Relaxed surfaces of Cs3B11H2Si (Cmcm)

Miller indices refer to the conventional cell with roughly a = 6.2 Å, b = 25.3 Å, c = 6.2 Å. A slab's termination, or an adsorbate's site, needn't be the most stable one. Unless it was free, the lattice is the bulk crystal's, which may come from another functional.

A (132) slab (110 B, 30 Cs, 20 H and 10 Si atoms), relaxed in r2SCAN+rVV10:
170
Lattice="13.8399 0 0 -5.5361 13.3173 0 0 0 29.4006" pbc="T T F"
Cs 6.264 9.093 7.223
H -1.255 12.216 7.558
Cs 0.68 4.181 8.124
Cs -3.205 8.598 8.401
B 7.932 5.9 8.5
Si 3.497 7.457 8.521
B -0.8 11.582 8.479
H 7.636 3.265 8.571
B 4.735 5.99 8.722
B 3.74 10.917 8.889
B 7.64 4.385 8.987
B 6.361 5.717 8.975
B 0.592 11.097 9.026
B 3.407 9.368 9.228
B 3.233 5.771 9.419
B 2.159 10.777 9.438
B -1.749 5.601 9.527
Cs 4.784 2.862 9.667
H 11.799 2.986 9.849
B 8.88 5.429 9.806
B 7.649 6.802 9.82
Cs 0.531 7.93 9.769
B 8.013 10.522 9.761
B -1.075 10.792 9.787
Cs -3.604 12.729 9.872
B 4.725 10.424 10.151
B 3.45 11.749 10.236
B 11.772 4.121 10.284
B 10.494 5.283 10.306
Si 7.665 8.689 10.424
B 7.236 5.213 10.45
B 6.362 10.225 10.611
H 3.478 12.851 10.69
B 2.478 5.096 10.792
B 3.095 10.15 10.807
Cs 9.087 2.367 11.05
H 2.042 2.429 11.09
B -0.82 5.044 11.052
Si -2.09 6.635 11.178
B -1.621 10.092 11.191
B 7.637 11.139 11.311
B 8.897 9.962 11.383
B 2.051 3.582 11.523
B 0.841 4.843 11.537
Cs 4.87 7.441 11.522
H 7.64 12.288 11.726
B 11.347 4.745 11.844
B -2.076 8.543 11.879
B -3.296 9.806 11.905
Cs 0.677 12.427 11.919
B 6.647 4.653 12.032
B 7.216 9.667 12.161
B 3.286 4.533 12.3
B 2.052 5.809 12.339
Cs -0.703 1.978 12.363
H 6.233 2.038 12.388
B 2.505 9.58 12.366
B -0.859 9.518 12.703
B -2.086 10.765 12.714
B 6.232 3.181 12.818
B 4.955 4.355 12.808
Cs 9.004 6.944 12.781
Si 2.045 7.732 12.996
B 1.649 4.266 13.076
H -2.086 11.914 13.138
Cs 4.917 11.864 13.101
B 0.798 9.322 13.178
B 10.791 4.167 13.4
B -2.487 9.243 13.45
B 7.504 4.065 13.597
Cs 3.426 1.533 13.688
H 10.387 1.503 13.705
Si 6.23 5.649 13.739
B 6.649 9.119 13.735
B 3.344 9.011 13.948
B 2.09 10.203 13.916
B 10.385 2.654 14.13
B 9.16 3.882 14.13
Cs -0.691 6.462 14.07
H 2.11 11.35 14.346
Cs 8.975 11.398 14.337
B 5.819 3.778 14.389
B 6.239 7.579 14.459
B 5.011 8.841 14.476
B 1.094 3.718 14.661
B 1.674 8.737 14.739
B 11.597 3.613 14.924
B 10.369 4.875 14.942
B -3.051 8.676 15.012
H 0.658 1.104 15.054
Cs 7.633 1.057 15.063
Cs 3.459 5.993 15.331
B 7.448 8.572 15.271
B 6.223 9.801 15.27
B 0.678 2.251 15.484
B -0.576 3.443 15.453
B 9.959 3.335 15.666
Si 10.377 6.805 15.662
Cs -0.658 10.922 15.713
H 6.221 10.952 15.695
B 9.104 8.389 15.804
B 5.255 3.212 15.95
B 5.817 8.287 16.001
B 1.97 3.133 16.222
H 4.854 0.54 16.262
Cs 11.691 0.591 16.299
B 1.119 8.189 16.324
Si 0.723 4.722 16.404
Cs 7.603 5.51 16.62
B -2.187 8.1 16.593
B -3.464 9.273 16.583
B 4.854 1.69 16.687
B 3.627 2.936 16.697
B 0.262 2.874 17.034
H -3.465 10.416 17.012
Cs 3.471 10.476 17.037
B 0.716 6.646 17.061
B -0.518 7.922 17.101
B 9.392 2.787 17.24
B 9.961 7.802 17.369
Cs 2.091 0.027 17.481
B 6.064 2.649 17.495
B 4.844 3.912 17.522
B 5.261 7.709 17.556
H 8.968 0.166 17.675
Cs 11.738 5.013 17.879
B 1.927 7.611 17.864
B 0.717 8.872 17.877
B 7.71 2.492 18.018
B 8.971 1.316 18.089
B 4.389 2.362 18.209
Si 4.858 5.82 18.222
B 3.588 7.411 18.349
H 0.726 10.025 18.311
Cs 7.52 10.087 18.351
B -0.327 2.305 18.594
B 0.29 7.358 18.609
H 7.594 12.92 18.711
B 10.246 2.23 18.79
Si 8.943 3.765 18.977
B 9.372 7.242 18.95
B 6.114 7.171 19.095
B 4.836 8.334 19.116
B 13.158 0.706 19.165
B 11.883 2.03 19.249
Cs 0.836 13.042 19.529
B 3.843 1.662 19.613
B 8.595 1.932 19.64
Cs 2.237 4.525 19.632
B 8.959 5.652 19.58
B 7.728 7.025 19.595
H 4.809 9.468 19.551
Cs -2.016 9.593 19.734
B 4.517 6.853 19.873
B 0.609 1.678 19.963
B -0.465 6.684 19.981
B -0.639 3.087 20.173
B 2.176 1.358 20.375
B 10.247 6.737 20.425
B 8.968 8.069 20.414
B 12.868 1.537 20.512
B -1.967 6.464 20.679
H 8.971 9.189 20.83
B 3.568 0.873 20.921
Si -0.73 4.997 20.88
B 8.676 6.555 20.901
Cs 5.973 3.856 21
Cs 2.088 8.273 21.276
H 4.023 0.239 21.842
Cs 10.344 3.361 22.178

A (110) slab (44 B, 12 Cs, 8 H and 4 Si atoms), relaxed in r2SCAN+rVV10 with the first 24 atoms held:
68
Lattice="6.1896 0 0 0 13.0265 0 0 0 28.3382" pbc="T T F"
B 3.697 10.448 12.332
B 5.588 10.448 12.332
B 0.602 5.519 12.365
B 2.493 5.519 12.365
H 1.547 3.039 12.732
Cs 4.642 3.001 12.723
B 1.547 4.233 13.024
B 0.637 10.161 13.537
B 2.457 10.161 13.537
Si 1.547 6.778 13.646
Cs 4.642 7.616 13.851
B 1.547 8.78 14.136
B 0.602 5.07 14.202
B 2.493 5.07 14.202
B 1.547 11.077 14.698
Cs 4.642 12.23 14.98
H 1.547 12.274 14.991
B 0.637 9.729 15.305
B 2.457 9.729 15.305
B 3.732 4.768 15.404
B 5.552 4.768 15.404
H 4.642 2.223 15.718
Cs 1.547 2.266 15.729
B 4.642 3.42 16.011
H 1.547 11.547 7.018
Cs 4.642 9.289 7.447
B 1.547 11.377 8.207
B 0.77 6.348 8.615
B 2.325 6.348 8.615
B 3.74 6.2 9.401
B 5.545 6.2 9.401
B 0.583 11.24 9.425
B 2.511 11.24 9.425
Cs 1.547 3.422 9.606
H 4.642 3.669 9.77
B 4.642 4.851 10.058
B 4.642 7.189 10.563
B 3.667 10.947 10.561
B 5.618 10.947 10.561
Cs 1.547 8.393 10.726
Si 4.642 9.198 11.008
B 3.713 5.8 11.169
B 5.571 5.8 11.169
B 4.642 11.762 11.72
Cs 1.547 0.033 11.996
H 4.642 12.94 12.031
B 4.642 5.741 16.528
B 3.71 9.42 16.495
B 5.574 9.42 16.495
Cs 1.547 6.811 16.741
Si 4.642 7.683 17.083
B 3.771 4.381 17.179
B 5.513 4.381 17.179
B 4.642 10.257 17.71
H 4.642 11.445 18.011
Cs 1.547 11.443 18.212
B 3.673 8.971 18.308
B 5.612 8.971 18.308
B 0.473 4.183 18.401
B 2.622 4.183 18.401
B 1.547 3.08 18.977
Cs 4.642 1.863 19.217
H 1.547 1.882 19.279
B 0.633 8.368 19.276
B 2.462 8.368 19.276
Si 1.547 5.329 19.562
B 1.547 7.318 20.002
Cs 4.642 6.424 20.739

A (110) slab (44 B, 12 Cs, 8 H and 4 Si atoms), relaxed in r2SCAN+rVV10 with the first 24 atoms held:
68
Lattice="6.1896 0 0 0 13.0265 0 0 0 28.3382" pbc="T T F"
B 3.697 10.448 12.332
B 5.588 10.448 12.332
B 0.602 5.519 12.365
B 2.493 5.519 12.365
H 1.547 3.039 12.732
Cs 4.642 3.001 12.723
B 1.547 4.233 13.024
B 0.637 10.161 13.537
B 2.457 10.161 13.537
Si 1.547 6.778 13.646
Cs 4.642 7.616 13.851
B 1.547 8.78 14.136
B 0.602 5.07 14.202
B 2.493 5.07 14.202
B 1.547 11.077 14.698
Cs 4.642 12.23 14.98
H 1.547 12.274 14.991
B 0.637 9.729 15.305
B 2.457 9.729 15.305
B 3.732 4.768 15.404
B 5.552 4.768 15.404
H 4.642 2.223 15.718
Cs 1.547 2.266 15.729
B 4.642 3.42 16.011
H 1.547 11.464 6.995
Cs 4.642 9.511 7.432
B 1.547 11.349 8.193
B 0.769 6.322 8.624
B 2.325 6.322 8.624
B 3.739 6.197 9.402
B 5.545 6.197 9.402
B 0.612 11.241 9.441
B 2.482 11.241 9.441
Cs 1.547 3.393 9.588
H 4.642 3.671 9.764
B 4.642 4.853 10.051
B 4.642 7.192 10.566
B 3.652 10.952 10.565
B 5.632 10.952 10.565
Cs 1.547 8.403 10.721
Si 4.642 9.208 10.998
B 3.713 5.805 11.172
B 5.571 5.805 11.172
B 4.642 11.762 11.716
Cs 1.547 0.027 11.988
H 4.642 12.94 12.034
B 4.642 5.741 16.527
B 3.71 9.419 16.496
B 5.574 9.419 16.496
Cs 1.547 6.811 16.737
Si 4.642 7.682 17.082
B 3.771 4.381 17.18
B 5.513 4.381 17.18
B 4.642 10.255 17.715
H 4.642 11.442 18.017
Cs 1.547 11.451 18.193
B 3.668 8.971 18.309
B 5.616 8.971 18.309
B 0.472 4.187 18.402
B 2.623 4.187 18.402
B 1.547 3.085 18.981
Cs 4.642 1.863 19.21
H 1.547 1.887 19.28
B 0.626 8.356 19.276
B 2.469 8.356 19.276
Si 1.547 5.333 19.559
B 1.547 7.317 20.005
Cs 4.642 6.417 20.742
